Relaxed structures: Sr0.5Ca0.5SnO3/LaScO3 on Sr0.5Ca0.5SnO3(001)

Each layer is strained to the substrate's lattice, and an alloy is one ordered cell. In a superlattice, the layers' middles were held while the interfaces relaxed.

Bulk LaScO3, strained in its (001) plane, started from a⁻a⁻c⁺ tilts (LaScO3), relaxed in r2SCAN:
{"group": "Pnma", "cell": {"a": 5.658, "b": 8.187, "c": 5.658}, "sites": [["La", "4c", 0.0386, 0.75, 0.4896], ["O", "4c", 0.0274, 0.25, 0.0953], ["O", "8d", 0.2042, 0.0519, 0.7049], ["Sc", "4a", 0, 0, 0]]}

Bulk LaScO3, strained in its (001) plane, started from a⁻a⁻c⁻ tilts (LaScO3), relaxed in r2SCAN:
{"group": "C2/c", "cell": {"a": 9.966, "b": 5.658, "c": 5.658, "beta": 124.57}, "sites": [["La", "4e", 0, 0.2334, 0.75], ["O", "4e", 0, 0.3541, 0.25], ["O", "8f", 0.1895, 0.0004, 0.1891], ["Sc", "4d", 0.25, 0.25, 0.5]]}

A superlattice of the two layers (6 Ca, 11 La, 72 O, 11 Sc, 13 Sn and 7 Sr atoms), relaxed in r2SCAN:
120
Lattice="5.658 0 0 0 5.658 0 0 0 48.557" pbc="T T T"
O 3.977 1.22 0.424
O 4.416 4.044 0.476
La 5.593 2.623 2.041
O 2.316 2.933 2.045
O 0.498 0.184 2.052
La 2.855 5.46 2.063
O 3.98 1.158 3.691
O 4.499 3.984 3.68
Sc 5.648 0.008 4.093
Sc 2.837 2.831 4.109
O 1.158 1.681 4.522
O 1.677 4.514 4.487
La 2.769 0.219 6.14
O 3.365 2.679 6.142
La 0.058 3.05 6.143
O 5.119 5.501 6.142
O 1.159 1.674 7.762
O 1.67 4.503 7.762
Sc 0 0 8.187
Sc 2.829 2.829 8.187
O 3.988 1.155 8.613
O 4.499 3.984 8.613
O 0.539 0.155 10.234
La 5.599 2.61 10.234
O 2.29 2.984 10.234
La 2.888 5.439 10.234
O 3.988 1.155 11.856
O 4.499 3.984 11.856
Sc 0 0 12.281
Sc 2.829 2.829 12.281
O 1.159 1.674 12.706
O 1.67 4.503 12.706
La 2.77 0.219 14.328
O 3.368 2.674 14.328
La 0.059 3.048 14.328
O 5.119 5.503 14.328
O 1.159 1.675 15.943
O 1.669 4.504 15.947
Sc 5.654 0.003 16.371
Sc 2.832 2.829 16.371
O 3.984 1.152 16.793
O 4.5 3.985 16.8
O 0.528 0.158 18.409
La 5.603 2.619 18.43
O 2.305 2.972 18.404
La 2.88 5.443 18.423
O 3.987 1.162 20.046
O 4.483 3.986 20.08
Sc 0.011 0.001 20.444
Sc 2.806 2.825 20.442
O 1.117 1.7 20.814
O 1.61 4.451 20.795
Sr 2.78 0.189 22.412
La 0.06 3.042 22.411
O 3.319 2.758 22.538
O 5.237 5.507 22.545
O 1.19 1.646 24.133
O 1.641 4.448 24.178
Sn 2.851 2.82 24.539
Sn 5.657 5.655 24.537
O 4.047 1.21 24.889
O 4.52 3.978 24.945
O 0.441 0.223 26.533
O 2.293 2.889 26.529
Sr 2.872 5.453 26.532
Ca 5.605 2.584 26.556
O 4.504 3.986 28.126
O 4.012 1.186 28.228
Sn 2.828 2.829 28.531
Sn 0.004 5.653 28.532
O 1.654 4.473 28.836
O 1.15 1.674 28.931
Sr 2.795 0.203 30.536
O 3.358 2.781 30.53
Ca 0.048 3.057 30.538
O 5.239 5.418 30.53
O 1.151 1.674 32.126
O 1.654 4.477 32.238
Sn 0 0 32.532
Sn 2.829 2.829 32.532
O 4.004 1.181 32.825
O 4.507 3.984 32.937
O 0.416 0.24 34.535
Ca 5.612 2.601 34.535
O 2.303 2.872 34.535
Sr 2.865 5.456 34.535
O 4.507 3.984 36.132
O 4.004 1.181 36.244
Sn 0 0 36.538
Sn 2.829 2.829 36.538
O 1.654 4.477 36.831
O 1.151 1.674 36.944
Sr 2.793 0.202 38.541
O 3.355 2.786 38.541
Ca 0.046 3.057 38.541
O 5.242 5.418 38.541
O 1.152 1.668 40.136
O 1.653 4.47 40.241
Sn 2.828 2.825 40.544
Sn 0.002 5.652 40.545
O 4.005 1.176 40.837
O 4.509 3.977 40.943
O 0.424 0.227 42.548
Ca 5.611 2.588 42.539
O 2.298 2.873 42.542
Sr 2.869 5.447 42.547
O 4.516 3.967 44.128
O 4.015 1.181 44.233
Sn 2.841 2.819 44.543
Sn 0.001 5.648 44.552
O 1.663 4.459 44.863
O 1.173 1.659 44.956
Ca 0.063 3.067 46.502
O 5.247 5.424 46.529
Sr 2.799 0.196 46.566
O 3.386 2.764 46.555
O 1.118 1.754 48.196
O 1.685 4.521 48.331
Sc 0.016 0.016 48.519
Sn 2.803 2.848 48.537
